Relaxed structures: R-3m Ti5Al2C3(0001) on Pm-3m ErMg(111)

3 cells of Ti5Al2C3(0001) on 1 of ErMg(111), with [1-100] along [10-1]; the film is strained by +0.0% and +0.0% in the plane and +0.1% along its normal. The learned potential PET-MAD placed the film on the substrate, for up to three pairs of terminations. DFT then relaxed up to 6 Å on each side of the interface, with the rest of the substrate held and the rest of the film rigid, and the same atoms of each slab alone.

The interface (6 Al, 9 C, 6 Er, 6 Mg and 15 Ti atoms), relaxed in r2SCAN+rVV10:
42
Lattice="5.3012 0 0 -2.6506 4.591 0 0 0 40.32" pbc="T T F"
Mg -0.001 3.055 6.722
Er 2.649 1.523 7.765
Mg 2.65 4.585 8.556
Er -0.002 3.057 9.785
Mg 2.654 1.53 10.956
Er 0 0 12
Mg 0 3.061 13.082
Er 2.663 1.527 14.18
Mg -2.635 4.588 15.173
Er 0.019 3.062 16.648
Mg 2.666 1.536 17.284
Er 0.02 0.006 18.243
Al -1.311 2.328 19.703
Al 1.318 2.285 19.696
Al 0.045 4.58 19.701
Ti -2.639 4.584 21.891
Ti 2.663 1.524 22.029
Ti 0.01 3.055 22.037
C -0.865 1.504 23.059
C 1.789 3.07 23.056
C -0.894 4.584 23.058
Ti 0.891 1.518 24.353
Ti -1.759 3.058 24.354
Ti 0.9 4.585 24.353
C 2.662 1.524 25.637
C 0.011 3.054 25.637
C -2.64 4.585 25.637
Ti -0.873 1.524 26.718
Ti 1.778 3.054 26.718
Ti -0.873 4.584 26.718
Al 0.899 1.52 29.003
Al -1.752 3.051 29.003
Al 0.899 4.581 29.003
Ti -0.869 1.517 31.261
Ti 1.781 3.047 31.261
Ti -0.869 4.578 31.261
C 2.664 1.516 32.405
C 0.014 3.046 32.405
C -2.637 4.576 32.405
Ti 0.897 1.516 33.553
Ti -1.753 3.046 33.553
Ti 0.897 4.576 33.553

The slab of Pm-3m ErMg(111) alone (6 Er and 6 Mg atoms), relaxed in r2SCAN+rVV10:
12
Lattice="5.3012 0 0 -2.6506 4.591 0 0 0 25.6" pbc="T T F"
Mg -0.001 3.055 6.913
Er 2.649 1.523 7.956
Mg 2.65 4.585 8.746
Er -0.002 3.057 9.976
Mg 2.654 1.53 11.147
Er 0 0 12.191
Mg 0 3.061 13.273
Er 2.66 1.527 14.345
Mg -2.624 4.58 15.411
Er 0.028 3.051 16.564
Mg 2.68 1.521 17.589
Er -2.608 4.575 18.562

The strained slab of R-3m Ti5Al2C3(0001) alone (6 Al, 9 C and 15 Ti atoms), relaxed in r2SCAN+rVV10:
30
Lattice="5.3012 0 0 -2.6506 4.591 0 0 0 26.88" pbc="T T F"
Al 3.56 0.003 6.53
Al 0.91 1.533 6.53
Al -1.742 3.063 6.53
Ti 0.018 0.003 8.771
Ti 2.669 1.534 8.771
Ti 0.018 3.064 8.771
C 1.786 0.003 9.861
C -0.865 1.533 9.861
C 1.786 3.063 9.86
Ti 3.553 0.005 11.142
Ti 0.903 1.535 11.142
Ti -1.748 3.066 11.142
C 0.02 0.003 12.434
C 2.671 1.534 12.434
C 0.02 3.064 12.434
Ti 1.787 0.003 13.514
Ti -0.864 1.534 13.514
Ti 1.787 3.064 13.514
Al 3.559 0 15.8
Al 0.908 1.53 15.8
Al -1.743 3.06 15.8
Ti -0.86 1.527 18.058
Ti 1.791 3.057 18.058
Ti -0.86 4.587 18.058
C 2.674 1.526 19.202
C 0.023 3.056 19.202
C -2.627 4.586 19.202
Ti 0.907 1.525 20.35
Ti -1.744 3.056 20.35
Ti 0.907 4.586 20.35

The interface (6 Al, 9 C, 6 Er, 6 Mg and 15 Ti atoms), relaxed in r2SCAN+rVV10:
42
Lattice="5.3012 0 0 -2.6506 4.591 0 0 0 40.32" pbc="T T F"
Mg -0.001 3.055 6.737
Er 2.649 1.523 7.78
Mg 2.65 4.585 8.57
Er -0.002 3.057 9.8
Mg 2.654 1.53 10.971
Er 0 0 12.015
Mg 0 3.061 13.097
Er 2.66 1.525 14.202
Mg -2.641 4.587 15.195
Er 0.01 3.056 16.669
Mg 2.655 1.529 17.311
Er -2.643 4.587 18.271
Al -1.296 2.281 19.732
Al 1.33 2.317 19.726
Al -0.013 4.576 19.733
Ti 0.008 0 21.882
Ti 2.658 1.53 22.045
Ti 0.007 3.061 22.053
C 3.557 0.002 23.138
C 0.885 1.516 23.135
C -1.769 3.073 23.137
Ti 1.763 0.001 24.283
Ti -0.87 1.521 24.283
Ti 1.781 3.071 24.281
Al 0.01 0.003 26.546
Al 2.661 1.533 26.546
Al 0.01 3.063 26.546
Ti 1.772 0.005 28.831
Ti -0.878 1.536 28.831
Ti 1.772 3.066 28.831
C 3.541 0.005 29.906
C 0.891 1.536 29.906
C -1.76 3.066 29.906
Ti 0.006 0.005 31.187
Ti 2.656 1.535 31.187
Ti 0.006 3.066 31.187
C 1.772 0.004 32.504
C -0.878 1.535 32.504
C 1.772 3.065 32.504
Ti 3.539 0.004 33.552
Ti 0.888 1.534 33.552
Ti -1.763 3.064 33.552

The strained slab of R-3m Ti5Al2C3(0001) alone (6 Al, 9 C and 15 Ti atoms), relaxed in r2SCAN+rVV10:
30
Lattice="5.3012 0 0 -2.6506 4.591 0 0 0 26.88" pbc="T T F"
Al -0.877 1.528 6.545
Al 1.774 3.058 6.545
Al -0.877 4.588 6.545
Ti 2.655 1.525 8.764
Ti 0.004 3.055 8.765
Ti -2.647 4.585 8.764
C 0.887 1.524 9.925
C -1.763 3.054 9.925
C 0.887 4.585 9.925
Ti -0.879 1.526 11.061
Ti 1.772 3.057 11.061
Ti -0.879 4.587 11.061
Al 2.656 1.526 13.328
Al 0.005 3.057 13.328
Al -2.646 4.587 13.328
Ti -0.883 1.529 15.614
Ti 1.767 3.059 15.614
Ti -0.883 4.59 15.614
C 0.886 1.529 16.689
C -1.765 3.059 16.689
C 0.886 4.59 16.689
Ti 2.651 1.529 17.969
Ti 0.001 3.059 17.969
Ti -2.65 4.589 17.969
C 4.418 1.528 19.286
C 1.767 3.058 19.286
C -0.883 4.589 19.286
Ti 0.883 1.527 20.335
Ti 3.534 3.058 20.335
Ti 0.883 4.588 20.335

The interface (6 Al, 9 C, 6 Er, 6 Mg and 15 Ti atoms), relaxed in r2SCAN+rVV10:
42
Lattice="5.3012 0 0 -2.6506 4.591 0 0 0 40.96" pbc="T T F"
Mg -0.001 3.055 6.702
Er 2.649 1.523 7.745
Mg 2.65 4.585 8.536
Er -0.002 3.057 9.765
Mg 2.654 1.53 10.937
Er 0 0 11.98
Mg 0 3.061 13.062
Er 2.654 1.531 14.327
Mg 0.001 0.003 15.017
Er 0.002 3.067 16.447
Mg 2.648 1.534 17.713
Er 0.005 0.005 17.95
Ti 4.401 1.521 20.436
Ti 1.744 3.041 20.43
Ti -0.895 4.57 20.435
C 0.867 1.511 21.496
C 3.514 3.042 21.496
C 0.866 4.574 21.496
Ti 2.632 1.514 22.795
Ti -0.017 3.044 22.795
Ti 2.633 4.574 22.808
C 4.402 1.512 24.086
C 1.751 3.047 24.084
C -0.903 4.575 24.085
Ti 0.864 1.512 25.16
Ti 3.515 3.042 25.16
Ti 0.864 4.572 25.16
Al 2.636 1.508 27.446
Al -0.015 3.038 27.446
Al 2.636 4.569 27.446
Ti 0.87 1.506 29.694
Ti 3.52 3.036 29.694
Ti 0.87 4.566 29.694
C 4.404 1.505 30.838
C 1.753 3.035 30.838
C -0.898 4.565 30.838
Ti 2.637 1.505 31.997
Ti -0.014 3.036 31.997
Ti 2.637 4.566 31.997
Al 0.878 1.505 34.227
Al 3.528 3.035 34.227
Al 0.878 4.566 34.227

The strained slab of R-3m Ti5Al2C3(0001) alone (6 Al, 9 C and 15 Ti atoms), relaxed in r2SCAN+rVV10:
30
Lattice="5.3012 0 0 -2.6506 4.591 0 0 0 26.88" pbc="T T F"
Ti 4.401 1.528 6.561
Ti 1.751 3.058 6.561
Ti -0.9 4.588 6.561
C 0.865 1.524 7.586
C 3.516 3.055 7.586
C 0.865 4.585 7.586
Ti 2.633 1.525 8.912
Ti -0.018 3.055 8.912
Ti 2.633 4.585 8.912
C 4.4 1.526 10.192
C 1.75 3.056 10.192
C -0.901 4.587 10.192
Ti 0.864 1.523 11.266
Ti 3.515 3.053 11.266
Ti 0.864 4.583 11.266
Al 2.636 1.519 13.552
Al -0.015 3.05 13.552
Al 2.636 4.58 13.552
Ti 0.87 1.517 15.8
Ti 3.52 3.047 15.8
Ti 0.87 4.577 15.8
C 4.404 1.516 16.944
C 1.753 3.046 16.944
C -0.897 4.577 16.944
Ti 2.637 1.516 18.103
Ti -0.014 3.047 18.103
Ti 2.637 4.577 18.103
Al 0.878 1.516 20.333
Al 3.528 3.047 20.333
Al 0.878 4.577 20.333
